Relaxed structures: F-43m ZnSe(110) on P-4m2 Si3Ge(110) [diamond structure (100)]

4 cells of ZnSe(110) on 3 of Si3Ge(110), with [1-10] along [1-1-1]; the film is strained by +3.0% and −2.9% in the plane and −0.5% along its normal. The learned potential PET-MAD placed the film on the substrate, for up to three pairs of terminations. DFT then relaxed up to 6 Å on each side of the interface, with the rest of the substrate held and the rest of the film rigid, and the same atoms of each slab alone.

The interface (27 Ge, 12 H, 40 Se, 81 Si and 40 Zn atoms), relaxed in r2SCAN+rVV10:
200
Lattice="5.4703 5.496 0 -10.9406 5.496 0 0 0 60.48" pbc="T T F"
H -0.571 2.248 7.834
H -7.76 6.045 7.84
H -2.29 6.045 7.84
H 3.181 6.045 7.84
H -6.041 7.744 7.834
H -0.571 7.744 7.834
Si -1.432 1.404 8.707
Si -6.902 6.9 8.707
Si -1.432 6.9 8.707
H -4.695 4.768 9.086
H 0.775 4.768 9.086
H -4.695 10.264 9.086
H -3.507 3.562 9.22
H 1.963 3.562 9.22
H -3.507 9.058 9.22
Ge -0.071 0.074 10.068
Si -2.695 2.713 10.126
Ge -5.541 5.57 10.068
Ge -0.071 5.57 10.068
Si -8.165 8.209 10.126
Si -2.695 8.209 10.126
Si 1.348 1.402 11.44
Si -6.815 4.102 11.441
Si -1.345 4.102 11.441
Si -4.122 6.898 11.44
Si 1.348 6.898 11.44
Si -6.815 9.598 11.441
Si -5.463 2.755 12.82
Si 0.007 2.755 12.82
Ge -8.211 5.493 12.804
Ge -2.741 5.493 12.804
Ge 2.729 5.493 12.804
Si -5.463 8.251 12.82
Si -1.372 1.408 14.175
Si -4.097 4.09 14.185
Si 1.374 4.09 14.185
Si -6.842 6.904 14.175
Si -1.372 6.904 14.175
Si -4.097 9.586 14.185
Ge 0 0 15.549
Si -2.735 2.748 15.549
Si 2.735 2.748 15.549
Ge -5.47 5.496 15.549
Ge 0 5.496 15.549
Si -2.735 8.244 15.549
Si 1.368 1.401 16.916
Si -6.838 4.095 16.916
Si -1.368 4.095 16.916
Si -4.103 6.897 16.916
Si 1.368 6.897 16.916
Si -6.838 9.591 16.916
Si -5.47 2.748 18.284
Si 0 2.748 18.284
Ge -8.205 5.496 18.284
Ge -2.735 5.496 18.284
Ge 2.735 5.496 18.284
Si -5.47 8.244 18.284
Si -1.368 1.401 19.651
Si -4.103 4.095 19.651
Si 1.368 4.095 19.651
Si -6.838 6.897 19.651
Si -1.368 6.897 19.651
Si -4.103 9.591 19.651
Ge 0 0 21.019
Si -2.735 2.748 21.019
Si 2.735 2.748 21.019
Ge -5.47 5.496 21.019
Ge 0 5.496 21.019
Si -2.735 8.244 21.019
Si 1.368 1.401 22.387
Si -6.838 4.095 22.387
Si -1.368 4.095 22.387
Si -4.103 6.897 22.387
Si 1.368 6.897 22.387
Si -6.838 9.591 22.387
Si -5.47 2.748 23.754
Si 0 2.748 23.754
Ge -8.205 5.496 23.754
Ge -2.735 5.496 23.754
Ge 2.735 5.496 23.754
Si -5.47 8.244 23.754
Si -1.368 1.401 25.122
Si -4.103 4.095 25.122
Si 1.368 4.095 25.122
Si -6.838 6.897 25.122
Si -1.368 6.897 25.122
Si -4.103 9.591 25.122
Ge 0 0 26.489
Si -2.735 2.748 26.489
Si 2.735 2.748 26.489
Ge -5.47 5.496 26.489
Ge 0 5.496 26.489
Si -2.735 8.244 26.489
Si 1.379 1.409 27.811
Si -6.782 4.03 27.849
Si -4.157 6.953 27.843
Si -1.374 4.106 27.879
Si 4.033 4.148 27.875
Si 1.387 6.867 27.939
Ge -8.186 5.456 29.072
Si 0.057 2.762 29.217
Ge -2.811 5.542 29.198
Si -5.547 8.306 29.196
Si -0.009 8.183 29.341
Ge 2.726 5.478 29.432
Si -6.938 6.898 30.456
Si -4.149 9.7 30.471
Si -4.097 4.116 30.646
Si -1.153 1.358 30.656
Si -1.502 6.873 30.708
Si 1.35 3.982 30.816
Si -2.201 3.168 31.652
Ge -5.555 5.586 31.872
Si -2.996 8.302 31.904
Ge -0.479 5.111 32.01
Ge -10.306 5.892 32.028
Si -8.548 7.665 31.992
Si -7.221 4.404 33.088
Si -4.779 7.407 33.205
Si -1.609 3.597 33.808
Zn -7.155 8.189 33.985
Se 3.043 5.02 34.417
Zn 5.378 5.525 34.373
Zn -1.027 6.115 34.46
Se 0.23 2.537 34.654
Se -6.061 3.239 34.751
Zn -3.708 4.001 34.987
Se -3.515 6.438 34.95
Se -7.074 7.067 36.388
Se -4.343 9.939 36.413
Zn -7.374 4.647 36.551
Zn 2.29 5.756 36.559
Se -0.178 5.611 36.702
Zn -4.738 7.558 36.774
Se -2.973 2.74 36.903
Zn -0.595 3.224 36.859
Zn -7.984 8 38.514
Zn -5.277 10.768 38.546
Se -6.438 3.631 38.58
Se 3.255 4.915 38.628
Se -3.654 6.375 38.628
Zn -1.235 6.705 38.613
Se 0.545 2.178 38.685
Zn -4.045 3.966 38.69
Se -2.951 2.914 40.594
Zn -0.54 3.246 40.595
Zn -7.378 4.62 40.595
Se -0.216 5.662 40.594
Zn 2.195 5.994 40.595
Se -7.054 7.036 40.594
Zn -4.643 7.368 40.595
Se -4.319 9.784 40.594
Se 0.468 2.227 42.579
Se -6.37 3.601 42.579
Zn -3.959 3.933 42.58
Se 3.203 4.975 42.579
Se -3.635 6.349 42.579
Zn -1.224 6.681 42.58
Zn -8.061 8.055 42.58
Zn -5.326 10.803 42.58
Se -2.951 2.914 44.564
Zn -0.54 3.246 44.564
Zn -7.378 4.62 44.564
Se -0.216 5.662 44.564
Zn 2.195 5.994 44.564
Se -7.054 7.036 44.564
Zn -4.643 7.368 44.564
Se -4.319 9.784 44.564
Se 0.468 2.227 46.548
Se -6.37 3.601 46.548
Zn -3.959 3.933 46.549
Se 3.203 4.975 46.548
Se -3.635 6.349 46.548
Zn -1.224 6.681 46.549
Zn -8.061 8.055 46.549
Zn -5.326 10.803 46.549
Se -2.965 2.927 48.548
Zn -0.549 3.253 48.503
Zn -7.387 4.627 48.503
Se -0.23 5.675 48.548
Zn 2.186 6.001 48.503
Se -7.068 7.049 48.548
Zn -4.652 7.375 48.503
Se -4.333 9.797 48.548
Se 0.47 2.225 50.489
Se -6.368 3.599 50.489
Se 3.205 4.973 50.489
Se -3.632 6.347 50.489
Zn -3.951 3.924 50.596
Zn -1.216 6.671 50.596
Zn -8.054 8.046 50.596
Zn -5.319 10.793 50.596
Zn -0.83 3.545 51.991
Zn -7.668 4.919 51.991
Zn 1.905 6.293 51.991
Zn -4.933 7.667 51.991
Se -3.033 3.001 52.645
Se -0.298 5.749 52.645
Se -7.136 7.123 52.645
Se -4.401 9.871 52.645

The strained slab of F-43m ZnSe(110) alone (40 Se and 40 Zn atoms), relaxed in r2SCAN+rVV10:
80
Lattice="5.4703 5.496 0 -10.9406 5.496 0 0 0 32" pbc="T T F"
Se 0.338 2.331 6.926
Se -6.5 3.705 6.926
Se 3.073 5.079 6.926
Se -3.765 6.453 6.926
Zn -0.197 0.126 7.579
Zn 2.538 2.874 7.579
Zn -4.3 4.248 7.579
Zn -1.564 6.996 7.579
Zn -0.58 3.254 8.974
Zn -7.418 4.628 8.974
Zn 2.155 6.002 8.974
Zn -4.683 7.376 8.974
Se -2.999 2.929 9.082
Se -0.263 5.677 9.082
Se -7.101 7.051 9.082
Se -4.366 9.799 9.082
Se 0.404 2.261 11.025
Se -6.434 3.635 11.025
Se 3.14 5.009 11.025
Se -3.698 6.383 11.025
Zn -4.015 3.961 11.066
Zn -1.28 6.709 11.066
Zn -8.118 8.083 11.066
Zn -5.383 10.831 11.066
Se -3 2.935 13.024
Zn -0.589 3.267 13.024
Zn -7.426 4.641 13.024
Se -0.265 5.683 13.024
Zn 2.147 6.015 13.024
Se -7.103 7.057 13.024
Zn -4.691 7.389 13.024
Se -4.368 9.805 13.024
Se 0.419 2.248 15.008
Se -6.419 3.622 15.008
Zn -4.008 3.954 15.009
Se 3.154 4.996 15.008
Se -3.684 6.37 15.008
Zn -1.272 6.702 15.009
Zn -8.11 8.076 15.009
Zn -5.375 10.824 15.009
Se -3 2.935 16.993
Zn -0.589 3.267 16.993
Zn -7.426 4.641 16.993
Se -0.265 5.683 16.993
Zn 2.147 6.015 16.993
Se -7.103 7.057 16.993
Zn -4.691 7.389 16.993
Se -4.368 9.805 16.993
Se 0.419 2.248 18.978
Se -6.419 3.622 18.978
Zn -4.008 3.954 18.978
Se 3.154 4.996 18.978
Se -3.684 6.37 18.978
Zn -1.272 6.702 18.978
Zn -8.11 8.076 18.978
Zn -5.375 10.824 18.978
Zn -0.598 3.274 20.932
Zn -7.435 4.648 20.932
Zn 2.138 6.022 20.932
Zn -4.7 7.396 20.932
Se -3.014 2.948 20.977
Se -0.279 5.696 20.977
Se -7.116 7.07 20.977
Se -4.381 9.818 20.977
Se 0.422 2.246 22.919
Se -6.416 3.62 22.919
Se 3.157 4.994 22.919
Se -3.681 6.368 22.919
Zn -4 3.944 23.025
Zn -1.265 6.692 23.025
Zn -8.103 8.066 23.025
Zn -5.367 10.814 23.025
Zn -0.879 3.566 24.42
Zn -7.717 4.94 24.42
Zn 1.856 6.314 24.42
Zn -4.982 7.688 24.42
Se -3.082 3.022 25.074
Se -0.347 5.77 25.074
Se -7.185 7.144 25.074
Se -4.45 9.892 25.074
